Relaxed point defects in PICa2 (R-3m)

Each is one defect in a periodic cell, named by the atoms that it adds and removes. Nearby atoms may have rearranged, and its site needn't be the most stable one. Unless it was free, the lattice is the bulk crystal's, which may come from another functional.

I in place of one Ca atom (Ca23I13P12, charge -1), relaxed in r2SCAN:
48
Lattice="-8.6002 2.4827 -7.4274 -2.1501 -8.6893 -7.4274 -10.7503 1.2413 7.4274" pbc="T T T"
I -10.749 -3.698 -11.204
Ca -12.886 -2.355 -8.962
Ca -6.485 -6.17 -8.819
Ca -8.581 -2.528 -8.816
I -11.495 -6.583 -8.101
P -17.216 -4.946 -7.469
P -10.728 -1.219 -7.492
P -13.137 -4.579 -7.416
P -8.416 -4.858 -7.328
Ca -8.613 -7.401 -6.158
Ca -10.722 -3.753 -6.166
Ca -12.905 -0.001 -6.073
Ca -4.286 -7.445 -6.043
Ca -19.39 -3.751 -6.041
Ca -6.349 -3.665 -6.002
Ca -8.588 0.015 -6.045
Ca -15.191 -3.65 -5.946
I -10.878 1.163 -3.907
I -10.756 -6.214 -3.81
I -4.242 -2.438 -3.754
I -6.425 1.233 -3.772
I -15.054 -6.19 -3.726
I -6.45 -6.208 -3.745
I -17.231 -2.5 -3.693
I -12.898 -2.49 -3.706
I -8.6 -2.475 -3.739
I -15.055 1.24 -3.703
Ca -8.58 -4.957 -1.453
Ca -6.374 -1.269 -1.505
Ca -12.896 -4.962 -1.446
Ca -15.011 -1.219 -1.411
Ca -10.699 -1.229 -1.411
Ca -2.134 -1.224 -1.429
Ca -17.19 2.483 -1.443
Ca -12.844 2.516 -1.402
P -4.28 0.009 -0.06
P -10.741 -3.757 -0.041
P -15.01 -3.715 -0.042
P -6.455 -3.722 -0.03
P -8.433 -0.36 0.041
P -17.166 0.033 -0.038
P -12.873 0.009 0.03
Ca -12.873 -2.54 1.384
Ca -15.073 1.292 1.389
Ca -8.609 -2.639 1.478
Ca -10.837 1.129 1.572
I -10.74 -1.28 3.719
P -10.745 1.245 7.369

I in place of one Ca atom (Ca23I13P12, charge -3), relaxed in r2SCAN:
48
Lattice="-8.6002 2.4827 -7.4274 -2.1501 -8.6893 -7.4274 -10.7503 1.2413 7.4274" pbc="T T T"
I -10.703 -3.628 -11.291
I -11.605 -6.673 -9.094
Ca -6.499 -6.164 -8.81
Ca -12.908 -2.646 -8.792
Ca -8.587 -2.548 -8.809
P -10.75 -1.274 -7.558
P -17.218 -4.961 -7.477
P -8.449 -4.879 -7.268
P -13.109 -4.641 -6.906
Ca -13.053 -0.094 -6.277
Ca -4.297 -7.479 -6.088
Ca -8.564 -7.415 -6.055
Ca -19.41 -3.754 -6.086
Ca -8.624 0.016 -6.091
Ca -10.699 -3.71 -6.047
Ca -6.343 -3.661 -5.993
Ca -15.283 -3.6 -5.89
I -11.101 1.032 -4.393
I -6.354 1.233 -3.858
I -6.383 -6.265 -3.697
I -15.059 -6.203 -3.667
I -10.707 -6.187 -3.711
I -4.306 -2.493 -3.706
I -8.615 -2.401 -3.696
I -17.249 -2.5 -3.609
I -12.916 -2.43 -3.596
I -15.021 1.203 -3.604
Ca -8.658 -4.997 -1.474
Ca -12.909 -4.927 -1.463
Ca -2.176 -1.256 -1.484
Ca -17.173 2.459 -1.461
Ca -14.933 -1.174 -1.358
Ca -6.583 -1.173 -1.373
Ca -10.543 -1.019 -1.302
Ca -12.611 2.564 -1.283
P -6.552 -3.782 -0.149
P -10.755 -3.736 -0.055
P -4.325 0.013 -0.127
P -15.008 -3.704 -0.012
P -17.161 0.028 -0.015
P -12.808 0.056 0.096
P -8.426 -0.331 0.486
Ca -10.491 1.39 1.283
Ca -12.83 -2.472 1.394
Ca -15.008 1.298 1.399
Ca -8.611 -2.727 1.527
I -10.755 -1.245 3.758
P -10.759 1.237 7.317

I in place of one Ca atom (Ca23I13P12, charge -2, atomic moments summing to 0.5 μB), relaxed in r2SCAN:
48
Lattice="-8.6002 2.4827 -7.4274 -2.1501 -8.6893 -7.4274 -10.7503 1.2413 7.4274" pbc="T T T"
I -10.609 -3.47 -11.438
I -11.792 -5.725 -8.948
Ca -6.464 -6.227 -8.807
Ca -8.582 -2.585 -8.813
Ca -12.899 -2.704 -8.713
P -10.737 -1.331 -7.514
P -17.247 -4.955 -7.446
P -8.404 -4.931 -7.293
P -13.158 -4.757 -6.629
Ca -8.614 -7.462 -6.129
Ca -19.427 -3.736 -6.079
Ca -12.936 -0.099 -6.131
Ca -8.579 -0.03 -6.092
Ca -4.268 -7.488 -6.045
Ca -10.597 -3.786 -6.038
Ca -6.316 -3.7 -6.004
Ca -15.378 -3.56 -5.864
I -10.877 0.917 -4.104
I -6.444 1.231 -3.795
I -6.377 -6.277 -3.661
I -15.111 -6.237 -3.65
I -10.671 -6.239 -3.715
I -8.553 -2.515 -3.734
I -4.274 -2.501 -3.712
I -15.005 1.231 -3.697
I -12.931 -2.474 -3.62
I -17.276 -2.444 -3.642
Ca -12.911 -4.979 -1.473
Ca -8.609 -4.979 -1.467
Ca -2.166 -1.294 -1.454
Ca -17.185 2.45 -1.455
Ca -14.978 -1.212 -1.411
Ca -10.665 -1.182 -1.439
Ca -6.477 -1.236 -1.435
Ca -12.784 2.593 -1.245
P -6.487 -3.767 -0.065
P -10.736 -3.743 -0.1
P -14.997 -3.73 -0.04
P -17.151 -0.002 -0.041
P -4.282 -0.047 -0.035
P -12.84 0.062 -0.004
P -8.532 -0.178 0.084
Ca -12.836 -2.448 1.309
Ca -10.585 1.207 1.348
Ca -8.607 -2.546 1.408
Ca -15.047 1.266 1.421
I -10.729 -1.204 3.697
P -10.759 1.204 7.341

P in place of one I atom (Ca24I11P13, charge -1, atomic moments summing to 0.4 μB), relaxed in r2SCAN:
48
Lattice="-8.6002 2.4827 -7.4274 -2.1501 -8.6893 -7.4274 -10.7503 1.2413 7.4274" pbc="T T T"
I -10.738 -3.742 -11.143
Ca -10.751 -6.211 -8.789
Ca -6.463 -6.237 -8.8
Ca -12.881 -2.506 -8.788
Ca -8.63 -2.483 -8.799
P -17.211 -4.966 -7.487
P -12.885 -4.969 -7.375
P -8.581 -4.958 -7.431
P -10.758 -1.264 -7.369
Ca -4.28 -7.42 -6.062
Ca -19.346 -3.723 -6.075
Ca -15.093 -3.706 -6.072
Ca -6.412 -3.703 -6.068
Ca -8.563 -0.001 -6.061
Ca -12.93 -0.021 -6.016
Ca -8.705 -7.346 -5.865
Ca -10.707 -3.874 -5.86
I -15.121 -6.212 -3.715
P -10.745 -6.207 -3.717
I -6.377 -6.201 -3.725
I -17.209 -2.484 -3.74
I -12.893 -2.487 -3.717
I -4.293 -2.485 -3.717
I -8.554 -2.42 -3.72
I -15.051 1.246 -3.713
I -10.746 1.245 -3.695
I -6.454 1.259 -3.719
Ca -12.791 -5.071 -1.571
Ca -8.725 -5.037 -1.62
Ca -17.241 2.63 -1.575
Ca -2.181 -1.263 -1.368
Ca -15.017 -1.224 -1.418
Ca -10.74 -1.193 -1.362
Ca -6.456 -1.217 -1.362
Ca -12.852 2.464 -1.361
P -15.025 -3.727 -0.064
P -10.754 -3.733 -0.055
P -6.471 -3.738 -0.053
P -17.188 0.021 -0.065
P -12.875 0.012 0.048
P -8.591 0.007 0.049
P -0.016 -0.011 -0.004
P -4.319 0 0.057
Ca -12.89 -2.51 1.355
Ca -8.603 -2.531 1.357
Ca -15.066 1.261 1.353
Ca -10.617 1.31 1.615
I -10.793 -1.308 3.714

P in place of one Ca atom (Ca23I12P13, charge +3), relaxed in r2SCAN:
48
Lattice="-8.6002 2.4827 -7.4274 -2.1501 -8.6893 -7.4274 -10.7503 1.2413 7.4274" pbc="T T T"
I -10.735 -3.677 -11.188
Ca -6.438 -6.319 -8.928
Ca -12.815 -2.401 -8.936
Ca -8.691 -2.419 -8.929
P -10.744 -6.207 -7.74
P -12.558 -5.163 -7.571
P -8.93 -5.161 -7.548
P -17.121 -4.965 -7.498
P -4.391 -4.991 -7.464
P -6.517 -1.31 -7.466
P -10.745 -1.234 -7.436
Ca -4.24 -7.457 -5.999
Ca -19.35 -3.723 -6.046
Ca -15.18 -3.648 -5.986
Ca -12.874 0.011 -6.002
Ca -8.578 0.055 -6
Ca -8.424 -7.526 -5.87
Ca -6.316 -3.649 -5.94
Ca -10.732 -3.535 -5.876
I -15.032 -6.168 -3.78
I -10.738 -6.203 -3.771
I -12.965 -2.53 -3.775
I -15.117 1.2 -3.773
I -10.802 1.211 -3.753
I -6.406 1.229 -3.76
I -6.408 -6.187 -3.721
I -17.251 -2.513 -3.71
I -8.56 -2.461 -3.722
I -4.24 -2.451 -3.727
Ca -8.6 -4.965 -1.487
Ca -10.868 -1.214 -1.527
Ca -6.334 -1.209 -1.509
Ca -12.933 2.366 -1.523
Ca -12.908 -4.964 -1.433
Ca -15.109 -1.278 -1.429
Ca -2.107 -1.215 -1.416
Ca -17.204 2.475 -1.433
P -10.711 -3.655 -0.07
P -8.598 0.398 -0.135
P -12.87 -7.43 -0.042
P -6.436 -3.714 -0.047
P -12.93 -0.02 -0.028
P -4.292 -0.002 -0.006
Ca -8.6 -2.632 1.442
Ca -12.914 -2.544 1.379
Ca -15.108 1.259 1.377
Ca -10.929 1.145 1.525
I -10.711 -1.243 3.648

P in place of one Ca atom (Ca23I12P13, charge -1), loosely relaxed in r2SCAN:
48
Lattice="-8.6002 2.4827 -7.4274 -2.1501 -8.6893 -7.4274 -10.7503 1.2413 7.4274" pbc="T T T"
I -10.751 -3.686 -11.209
Ca -6.435 -6.307 -8.89
Ca -8.666 -2.563 -8.879
Ca -12.933 -2.485 -8.846
P -10.522 -6.348 -7.88
P -8.596 -5.132 -7.464
P -17.27 -4.961 -7.451
P -6.487 -1.323 -7.451
P -4.32 -4.993 -7.436
P -13.141 -4.807 -7.412
P -10.74 -1.304 -7.437
Ca -10.845 -3.907 -6.119
Ca -4.271 -7.478 -5.991
Ca -6.473 -3.789 -6.032
Ca -19.384 -3.718 -6.013
Ca -15.169 -3.661 -5.981
Ca -12.867 -0.035 -6.015
Ca -8.613 -0.031 -6.004
Ca -8.54 -7.501 -5.914
I -8.616 -2.525 -3.75
I -10.793 1.201 -3.759
I -6.398 1.202 -3.794
I -15.025 -6.229 -3.713
I -10.743 -6.223 -3.688
I -6.452 -6.205 -3.716
I -17.231 -2.46 -3.718
I -12.906 -2.506 -3.694
I -4.298 -2.499 -3.738
I -15.061 1.208 -3.688
Ca -6.392 -1.219 -1.474
Ca -12.904 -4.967 -1.403
Ca -8.604 -4.943 -1.401
Ca -15.031 -1.263 -1.387
Ca -2.14 -1.288 -1.404
Ca -10.727 -1.167 -1.44
Ca -17.235 2.44 -1.402
Ca -12.913 2.511 -1.405
P -10.736 -3.672 -0.019
P -6.482 -3.662 -0.012
P -12.869 0.019 0.01
P -4.272 -0.03 0.012
P -0.008 -0.019 -0.014
P -8.454 0.052 -0.029
Ca -10.632 1.418 1.295
Ca -12.888 -2.486 1.409
Ca -8.587 -2.436 1.413
Ca -15.073 1.248 1.391
I -10.745 -1.214 3.694

P in place of one Ca atom (Ca23I12P13, charge -3), relaxed in r2SCAN:
48
Lattice="-8.6002 2.4827 -7.4274 -2.1501 -8.6893 -7.4274 -10.7503 1.2413 7.4274" pbc="T T T"
I -10.661 -3.636 -11.334
Ca -6.403 -6.241 -8.828
Ca -12.895 -2.745 -8.751
Ca -8.577 -2.583 -8.817
Ca -14.848 -6.095 -8.732
P -12.064 -5.486 -8.373
P -17.253 -4.942 -7.472
P -10.718 -1.325 -7.486
P -8.307 -4.936 -7.352
P -13.298 -4.738 -6.761
Ca -10.676 -3.967 -6.284
Ca -8.628 -7.451 -6.213
Ca -19.406 -3.745 -6.073
Ca -12.871 -0.092 -6.072
Ca -8.585 -0.033 -6.051
Ca -4.253 -7.484 -6.028
Ca -6.299 -3.692 -6.001
Ca -15.374 -3.554 -5.853
I -10.774 1.115 -3.93
I -10.695 -6.232 -3.786
I -8.564 -2.523 -3.762
I -6.394 1.216 -3.798
I -6.411 -6.24 -3.694
I -4.237 -2.501 -3.721
I -17.279 -2.437 -3.652
I -15.012 1.242 -3.705
I -15.076 -6.234 -3.636
I -12.922 -2.448 -3.624
Ca -12.885 -4.976 -1.469
Ca -8.575 -4.968 -1.459
Ca -6.436 -1.276 -1.45
Ca -10.66 -1.18 -1.453
Ca -17.174 2.455 -1.455
Ca -2.145 -1.311 -1.44
Ca -14.961 -1.211 -1.394
P -10.724 -3.749 -0.085
P -14.962 -3.733 -0.026
P -6.458 -3.747 -0.036
P -8.498 -0.201 -0.007
P -4.252 -0.057 -0.027
P -17.144 0.013 -0.03
P -12.83 0.025 0.007
Ca -10.525 1.288 1.177
Ca -12.814 -2.49 1.362
Ca -8.578 -2.527 1.391
Ca -14.995 1.296 1.383
I -10.713 -1.221 3.684
P -10.75 1.201 7.345

P in place of one Ca atom (Ca23I12P13, charge +2, atomic moments summing to 0.4 μB), relaxed in r2SCAN:
48
Lattice="-8.6002 2.4827 -7.4274 -2.1501 -8.6893 -7.4274 -10.7503 1.2413 7.4274" pbc="T T T"
I -10.739 -3.692 -11.185
Ca -6.476 -6.305 -8.901
Ca -12.824 -2.452 -8.9
Ca -8.689 -2.472 -8.9
P -10.748 -6.216 -7.979
P -12.601 -5.148 -7.505
P -8.9 -5.149 -7.492
P -17.119 -4.982 -7.467
P -4.391 -4.998 -7.445
P -10.747 -1.258 -7.42
P -6.513 -1.32 -7.446
Ca -4.262 -7.468 -5.991
Ca -19.338 -3.729 -6.026
Ca -15.109 -3.69 -5.989
Ca -6.392 -3.702 -5.956
Ca -12.874 0.004 -5.999
Ca -8.588 0.025 -5.991
Ca -8.499 -7.513 -5.895
Ca -10.745 -3.62 -5.894
I -10.798 1.199 -3.751
I -6.404 1.215 -3.764
I -15.038 -6.192 -3.739
I -10.742 -6.214 -3.741
I -6.43 -6.206 -3.701
I -17.228 -2.508 -3.717
I -12.946 -2.523 -3.734
I -8.579 -2.482 -3.699
I -4.275 -2.485 -3.712
I -15.097 1.203 -3.737
Ca -10.824 -1.197 -1.479
Ca -6.377 -1.206 -1.472
Ca -12.888 2.379 -1.479
Ca -12.911 -4.969 -1.406
Ca -8.597 -4.975 -1.441
Ca -15.097 -1.279 -1.403
Ca -2.125 -1.238 -1.395
Ca -17.199 2.459 -1.406
P -8.6 0.336 -0.077
P -12.874 -7.444 -0.02
P -10.714 -3.664 -0.039
P -6.435 -3.726 -0.02
P -12.918 -0.023 0.001
P -4.304 -0.006 0.007
Ca -8.59 -2.572 1.44
Ca -12.919 -2.539 1.402
Ca -15.096 1.234 1.4
Ca -10.859 1.168 1.521
I -10.721 -1.253 3.691

P in place of one Ca atom (Ca23I12P13, charge -2, atomic moments summing to 0.4 μB), loosely relaxed in r2SCAN:
48
Lattice="-8.6002 2.4827 -7.4274 -2.1501 -8.6893 -7.4274 -10.7503 1.2413 7.4274" pbc="T T T"
I -10.661 -3.633 -11.331
Ca -6.443 -6.233 -8.834
Ca -12.838 -2.665 -8.771
Ca -8.586 -2.569 -8.828
P -12.021 -5.514 -8.423
P -17.204 -4.958 -7.474
P -10.715 -1.29 -7.473
P -8.393 -4.932 -7.347
P -13.199 -4.789 -6.82
Ca -8.631 -7.444 -6.177
Ca -10.63 -3.827 -6.163
Ca -19.385 -3.747 -6.074
Ca -12.878 -0.056 -6.064
Ca -4.256 -7.48 -6.041
Ca -6.328 -3.702 -6.013
Ca -8.566 -0.012 -6.048
Ca -15.322 -3.572 -5.873
I -10.786 1.116 -3.919
I -10.703 -6.223 -3.781
I -8.56 -2.514 -3.751
I -6.398 1.221 -3.795
I -6.371 -6.259 -3.674
I -15.068 -6.225 -3.661
I -12.913 -2.473 -3.661
I -4.252 -2.506 -3.715
I -17.261 -2.447 -3.671
I -15.01 1.242 -3.707
Ca -12.886 -4.978 -1.465
Ca -8.568 -4.977 -1.462
Ca -10.667 -1.195 -1.455
Ca -17.167 2.454 -1.455
Ca -6.449 -1.252 -1.441
Ca -2.146 -1.282 -1.444
Ca -14.987 -1.228 -1.412
Ca -12.743 2.503 -1.338
P -10.716 -3.752 -0.087
P -6.435 -3.757 -0.042
P -14.991 -3.737 -0.04
P -8.532 -0.156 0.016
P -17.153 0.005 -0.037
P -12.848 0.002 -0.001
P -4.268 -0.039 -0.031
Ca -10.599 1.199 1.266
Ca -12.829 -2.511 1.357
Ca -8.576 -2.525 1.383
Ca -15.015 1.271 1.395
I -10.716 -1.228 3.69
P -10.736 1.208 7.346

Ca in place of one I atom (Ca25I11P12, charge +1), loosely relaxed in r2SCAN:
48
Lattice="-8.6002 2.4827 -7.4274 -2.1501 -8.6893 -7.4274 -10.7503 1.2413 7.4274" pbc="T T T"
I -10.73 -3.689 -11.124
Ca -6.393 -6.193 -8.925
Ca -12.891 -2.441 -8.858
Ca -10.752 -6.17 -8.776
Ca -8.607 -2.483 -8.796
P -12.934 -4.92 -7.466
P -8.567 -4.958 -7.432
P -10.743 -1.248 -7.412
P -8.572 2.472 -7.378
P -17.194 -4.953 -7.34
P -6.465 -1.296 -7.338
Ca -8.217 -7.405 -6.171
Ca -4.243 -7.453 -6.032
Ca -6.42 -3.759 -5.984
Ca -19.36 -3.686 -5.959
Ca -15.041 -3.663 -6.012
Ca -10.757 -3.722 -5.986
Ca -12.874 -0.007 -6.041
Ca -8.632 -0.022 -5.944
Ca -10.771 -7.291 -4.274
I -15.042 -6.191 -3.738
I -6.414 -6.187 -3.719
I -12.905 -2.457 -3.719
I -4.269 -2.48 -3.718
I -17.22 -2.446 -3.713
I -15.086 1.321 -3.716
I -10.752 1.255 -3.673
I -8.607 -2.46 -3.642
I -6.493 1.251 -3.648
Ca -12.984 2.548 -1.466
Ca -12.845 -5.002 -1.445
Ca -8.661 -4.994 -1.424
Ca -15.144 -1.3 -1.446
Ca -2.051 -1.282 -1.436
Ca -10.756 -1.231 -1.384
Ca -6.467 -1.224 -1.394
Ca -17.18 2.406 -1.164
P -13.022 -0.029 -0.132
P -4.187 -0.046 -0.125
P -15.047 -3.754 -0.026
P -10.756 -3.695 0.01
P -6.463 -3.686 -0.025
P -8.61 0.14 0.325
Ca -11.132 1.318 1.23
Ca -12.941 -2.492 1.379
Ca -8.597 -2.528 1.428
Ca -15.065 1.213 1.464
I -10.715 -1.174 3.713

Ca in place of one I atom (Ca25I11P12, charge +3), loosely relaxed in r2SCAN:
48
Lattice="-8.6002 2.4827 -7.4274 -2.1501 -8.6893 -7.4274 -10.7503 1.2413 7.4274" pbc="T T T"
I -10.726 -3.741 -11.232
Ca -10.707 -6.153 -8.89
Ca -12.868 -2.434 -8.888
Ca -6.473 -6.149 -8.85
Ca -8.531 -2.504 -8.798
P -12.861 -4.91 -7.482
P -10.691 -1.19 -7.477
P -8.605 -4.962 -7.399
P -4.362 -4.965 -7.346
P -17.073 -4.917 -7.279
P -6.427 -1.382 -7.174
Ca -8.494 -7.457 -6.155
Ca -4.25 -7.467 -6.083
Ca -19.3 -3.654 -6.069
Ca -10.733 -3.619 -6.119
Ca -12.814 0.055 -6.064
Ca -14.919 -3.619 -6.002
Ca -8.602 -0.027 -5.982
Ca -6.493 -3.827 -5.864
I -14.707 -6.195 -3.8
I -10.741 1.292 -3.792
I -6.397 1.274 -3.757
I -6.513 -6.22 -3.69
I -8.652 -2.556 -3.69
I -4.27 -2.484 -3.704
I -17.154 -2.44 -3.712
I -12.855 -2.449 -3.735
I -15.426 1.685 -3.66
Ca -2.192 -1.294 -1.494
Ca -10.718 -1.24 -1.5
Ca -6.428 -1.21 -1.452
Ca -12.921 2.576 -1.462
Ca -15.164 -1.305 -1.377
Ca -8.459 -4.907 -1.301
Ca -13 -4.632 -1.315
Ca -16.834 2.184 -0.928
P -12.694 -7.407 -0.468
P -12.986 -0.012 -0.184
P -4.221 0.025 -0.083
P -10.72 -3.681 -0.044
P -6.375 -3.638 0.028
P -8.592 0.054 -0.005
Ca -10.887 1.235 1.017
Ca -12.928 -2.436 1.384
Ca -8.565 -2.426 1.375
Ca -14.912 1.169 1.553
I -10.852 -1.366 3.62
Ca -9.745 1.35 4.331

Ca in place of one I atom (Ca25I11P12, charge +2, atomic moments summing to 0.2 μB), relaxed in r2SCAN:
48
Lattice="-8.6002 2.4827 -7.4274 -2.1501 -8.6893 -7.4274 -10.7503 1.2413 7.4274" pbc="T T T"
I -10.694 -3.703 -11.197
Ca -10.702 -6.178 -8.883
Ca -12.866 -2.463 -8.881
Ca -6.469 -6.158 -8.806
Ca -8.565 -2.527 -8.796
P -12.876 -4.939 -7.484
P -17.142 -4.965 -7.422
P -8.606 -4.973 -7.399
P -10.705 -1.226 -7.448
P -4.374 -4.917 -7.275
P -6.439 -1.342 -7.259
Ca -4.263 -7.462 -6.054
Ca -19.305 -3.698 -6.105
Ca -14.989 -3.67 -6.065
Ca -12.862 0.02 -6.053
Ca -8.584 -7.45 -6.039
Ca -10.746 -3.718 -6.036
Ca -8.595 0.022 -6.038
Ca -6.523 -3.779 -5.872
I -14.891 -6.161 -3.757
I -10.699 1.276 -3.793
I -6.395 1.276 -3.767
I -6.475 -6.232 -3.706
I -17.18 -2.471 -3.713
I -12.887 -2.484 -3.727
I -8.629 -2.491 -3.709
I -4.246 -2.456 -3.709
I -15.063 1.268 -3.721
Ca -11.93 -6.918 -3.037
Ca -10.712 -1.248 -1.483
Ca -6.418 -1.22 -1.456
Ca -12.891 2.521 -1.482
Ca -8.543 -4.931 -1.416
Ca -15.123 -1.287 -1.38
Ca -2.202 -1.28 -1.446
Ca -13.033 -4.556 -1.235
Ca -16.913 2.151 -1.208
P -12.75 -7.366 -0.4
P -12.937 -0.021 -0.115
P -10.721 -3.674 0.004
P -6.403 -3.694 -0.039
P -8.568 0.013 -0.05
P -4.26 0.028 -0.025
Ca -10.8 1.221 1.091
Ca -8.525 -2.456 1.36
Ca -12.887 -2.402 1.461
Ca -14.963 1.209 1.473
I -10.636 -1.157 3.672

Ca in place of one P atom (Ca25I12P11, charge +1, atomic moments summing to 0.6 μB), relaxed in r2SCAN:
48
Lattice="-8.6002 2.4827 -7.4274 -2.1501 -8.6893 -7.4274 -10.7503 1.2413 7.4274" pbc="T T T"
I -10.744 -3.653 -11.082
Ca -10.756 -6.219 -8.86
Ca -6.37 -6.209 -8.911
Ca -8.543 -2.443 -8.9
Ca -12.906 -2.561 -8.79
P -8.584 -4.982 -7.533
P -10.651 -1.104 -7.465
P -12.864 -4.959 -7.381
P -17.161 -4.946 -7.367
P -14.971 -1.201 -7.418
Ca -6.496 -3.771 -6.198
Ca -8.54 -7.419 -6.064
Ca -10.675 -3.72 -6.052
Ca -19.403 -3.74 -6.049
Ca -15.02 -3.694 -5.975
Ca -12.819 0.036 -6.003
Ca -8.451 -0.236 -5.811
Ca -4.516 -7.142 -5.621
I -4.625 -2.678 -4.014
I -10.677 -6.174 -3.78
I -12.849 -2.394 -3.771
I -17.166 -2.482 -3.733
I -8.629 -2.545 -3.668
I -6.402 1.218 -3.695
I -14.975 1.265 -3.741
I -10.72 1.264 -3.686
I -14.957 -6.339 -3.577
I -6.588 -6.165 -3.6
Ca -2.844 -1.763 -1.952
Ca -12.695 -4.664 -1.581
Ca -16.973 2.488 -1.497
Ca -14.979 -1.229 -1.436
Ca -10.706 -1.191 -1.365
Ca -6.483 -1.219 -1.385
Ca -12.861 2.474 -1.357
Ca -8.579 -4.948 -1.331
Ca -0.998 -0.212 -0.386
P -4.058 -0.009 -0.059
P -14.966 -3.786 -0.047
P -17.156 0.024 -0.048
P -12.868 0.003 0.04
P -8.545 0.014 0.035
P -10.685 -3.682 0.06
Ca -12.861 -2.484 1.407
Ca -10.702 1.25 1.449
Ca -15.022 1.25 1.407
Ca -8.53 -2.47 1.461
I -10.793 -1.16 3.809

Ca in place of one P atom (Ca25I12P11, charge +3), loosely relaxed in r2SCAN:
48
Lattice="-8.6002 2.4827 -7.4274 -2.1501 -8.6893 -7.4274 -10.7503 1.2413 7.4274" pbc="T T T"
I -10.729 -3.738 -11.122
Ca -6.49 -6.197 -8.941
Ca -8.557 -2.561 -8.87
Ca -10.738 -6.246 -8.828
Ca -12.929 -2.642 -8.773
Ca -3.478 -7.929 -8.158
P -17.21 -4.968 -7.395
P -12.893 -5.047 -7.383
P -8.554 -5.035 -7.446
P -10.717 -1.386 -7.418
P -14.964 -1.211 -7.427
Ca -6.475 -3.757 -6.104
Ca -8.535 -7.476 -6.039
Ca -10.713 -3.839 -5.998
Ca -19.284 -3.689 -5.994
Ca -15.024 -3.726 -6.012
Ca -8.591 -0.104 -6.033
Ca -12.809 0.005 -6.048
Ca -4.593 -7.25 -5.445
I -4.482 -2.644 -3.894
I -12.884 -2.282 -3.837
I -6.454 1.214 -3.752
I -15.017 -6.27 -3.733
I -17.151 -2.492 -3.712
I -8.636 -2.485 -3.713
I -14.977 1.286 -3.711
I -10.707 1.258 -3.728
I -10.776 -6.213 -3.635
I -6.654 -6.14 -3.591
Ca -2.505 -1.905 -1.76
Ca -12.486 -4.327 -1.686
Ca -6.449 -1.251 -1.432
Ca -15.017 -1.25 -1.411
Ca -10.624 -1.133 -1.351
Ca -17.096 2.434 -1.438
Ca -8.557 -4.925 -1.324
Ca -12.897 2.428 -1.345
P -14.885 -3.964 -0.063
P -3.996 -0.013 -0.085
P -12.883 -0.062 0.021
P -17.187 -0.029 -0.033
P -8.496 0.006 0.049
P -10.621 -3.646 0.104
Ca -12.837 -2.501 1.444
Ca -15.051 1.218 1.407
Ca -10.707 1.19 1.442
Ca -8.456 -2.446 1.482
I -10.741 -1.253 3.77

Ca in place of one P atom (Ca25I12P11, charge +5), loosely relaxed in r2SCAN:
48
Lattice="-8.6002 2.4827 -7.4274 -2.1501 -8.6893 -7.4274 -10.7503 1.2413 7.4274" pbc="T T T"
I -10.704 -3.73 -11.177
Ca -6.562 -6.157 -9.009
Ca -8.606 -2.525 -8.857
Ca -10.742 -6.254 -8.826
Ca -12.888 -2.767 -8.796
P -8.566 -5.031 -7.462
P -12.891 -5.093 -7.365
P -17.223 -4.957 -7.397
P -10.714 -1.453 -7.294
Ca -6.478 -3.812 -6.141
Ca -14.969 -3.653 -6.062
Ca -8.531 -7.456 -6.039
Ca -12.797 0.003 -5.976
Ca -10.734 -3.916 -5.945
Ca -18.999 -3.543 -5.791
Ca -8.573 -0.414 -5.845
Ca -4.607 -7.249 -5.55
I -15.206 -6.029 -3.968
I -4.526 -2.663 -4.033
I -12.879 -2.263 -3.837
I -6.507 1.248 -3.825
I -14.893 1.274 -3.757
I -10.628 1.28 -3.806
I -6.635 -6.185 -3.617
I -8.649 -2.606 -3.631
I -17.103 -2.311 -3.642
I -10.859 -6.221 -3.495
Ca -12.403 -4.198 -1.646
Ca -2.945 -2.143 -1.607
Ca -6.501 -1.196 -1.482
Ca -16.844 2.295 -1.547
Ca -14.971 -1.279 -1.402
Ca -8.524 -4.933 -1.334
Ca -10.603 -1.121 -1.326
Ca -12.866 2.406 -1.338
Ca -14.426 -6.727 -1.206
P -14.802 -4.093 -0.156
P -6.256 -3.649 -0.108
P -3.988 -0.003 -0.132
P -12.868 -0.093 0.028
P -17.19 -0.044 -0.036
P -8.497 0.019 0.082
P -10.556 -3.636 0.193
Ca -8.333 -2.436 1.439
Ca -15.05 1.192 1.402
Ca -12.833 -2.515 1.467
Ca -10.734 1.178 1.49
I -11.004 -0.775 4.27

Ca in place of one P atom (Ca25I12P11, charge -1), relaxed in r2SCAN:
48
Lattice="-8.6002 2.4827 -7.4274 -2.1501 -8.6893 -7.4274 -10.7503 1.2413 7.4274" pbc="T T T"
I -10.764 -3.708 -11.135
Ca -6.426 -6.207 -8.853
Ca -8.588 -2.474 -8.871
Ca -10.768 -6.222 -8.846
Ca -12.919 -2.507 -8.826
P -8.601 -4.967 -7.479
P -10.721 -1.234 -7.451
P -17.234 -4.984 -7.383
P -12.905 -4.969 -7.423
P -6.469 -1.234 -7.416
Ca -8.619 -7.429 -6.062
Ca -10.749 -3.772 -6.052
Ca -6.48 -3.756 -6.065
Ca -12.861 0.036 -6.068
Ca -15.039 -3.718 -6.031
Ca -4.603 -7.3 -5.792
Ca -19.025 -3.522 -5.756
Ca -8.628 -0.334 -5.801
I -10.761 -6.218 -3.756
I -4.439 -2.555 -3.768
I -12.849 -2.348 -3.793
I -14.946 1.225 -3.77
I -15.019 -6.221 -3.691
I -10.743 1.252 -3.658
I -6.483 1.255 -3.724
I -6.577 -6.187 -3.646
I -8.651 -2.603 -3.65
I -17.048 -2.411 -3.644
Ca -12.878 -4.586 -1.669
Ca -2.43 -1.45 -1.639
Ca -16.937 2.319 -1.613
Ca -8.646 -5.007 -1.358
Ca -6.463 -1.254 -1.403
Ca -15.019 -1.222 -1.354
Ca -10.757 -1.202 -1.371
Ca -12.89 2.456 -1.366
Ca -12.888 -7.365 0.006
P -15.024 -3.758 -0.005
P -10.796 -3.76 0.024
P -6.456 -3.726 0
P -8.601 -0.01 -0.003
P -4.274 0.01 -0.044
P -12.905 -0.004 0.058
Ca -12.914 -2.498 1.449
Ca -8.591 -2.465 1.403
Ca -15.084 1.233 1.434
Ca -10.734 1.245 1.424
I -10.734 -1.278 3.695
